BaSrPtBr (P21/m)

BaSrPtBr was modelled from Sr2PtI (P21/m; itself a constructed crystal) by replacing 50% of the Sr by Ba in an ordered pattern, then replacing I by Br.

Method
r2SCAN: meta-GGA DFT (our DFT code), gave the structure
HSE06: hybrid DFT (our DFT code), relaxed for itself
PBEsol: plane-wave DFT (our DFT code), relaxed for itself
MACE-MPA-0: machine-learned potential, relaxed for itself

Computing times, on virtual CPUs of a shared AMD EPYC server
Method | k-points | One run
r2SCAN (our DFT code) | 6×8×4 | 1.7 min on 1 CPU
PBEsol (our DFT code) | 6×8×4 | 70 s on 1 CPU
OFR2 (VASP) | 6×8×4 | not given
r2SCAN+SOC (our DFT code) | 6×8×4 | 2.1 min on 2 CPUs
HSEsol (our DFT code) | 5×7×3 | 50 s on 4 CPUs
HSE06 (our DFT code) | 5×7×3 | 52 s on 4 CPUs
MACE-MPA-0 | n/a | under 1 s on 1 CPU
One run is the wall time to compute the 8-atom cell from scratch, at fixed geometry with those k-points, plus any analysis of its bands, orbitals and charges, which differs between methods.

The formation energy's elemental references include the Br2 molecule. HSE06 tends to make a metal's bands too wide and its moments too large, so a GGA is often nearer to measurement. The density of states is a broadened average over interpolated bands, and can be 20% or more from the value at the Fermi level itself. The k-mesh alone can make changes of about 3% in the density of states, so its trend here is hardly resolved.

Structure
Monoclinic, P21/m (No. 11), with a = 6.356 Å, b = 4.574 Å, c = 9.099 Å, β = 99.5°
Sr 2e (0.184, 3/4, 0.133)
Ba 2e (0.700, 1/4, 0.283)
Br 2e (0.231, 1/4, 0.416)
Pt 2e (0.662, 3/4, 0.049)

Properties
Property | r2SCAN | HSE06 | PBEsol | MACE-MPA-0
Formation energy (eV/atom) | −1.480 | −1.393 | −1.308 | −1.320
Volume per atom (Å³) | 32.62 | 33.08 | 31.12 | 33.69
Bulk modulus (GPa) | n/a | 30 | 33 | 22
Density of states at E_F (states/eV per atom) | 0.37 | 0.30 | 0.38 | n/a
Shear modulus (GPa) | n/a | 12 | 14 | 10
Debye temperature from elasticity (K) | n/a | 146 | 156 | 133
Highest phonon at Γ (cm⁻¹) | 136 | 135 | 135 | 111

It has no band gap in r2SCAN. It has none in HSEsol or HSE06 either.

Stability
At 0 K, r2SCAN finds no imaginary vibration at the zone centre.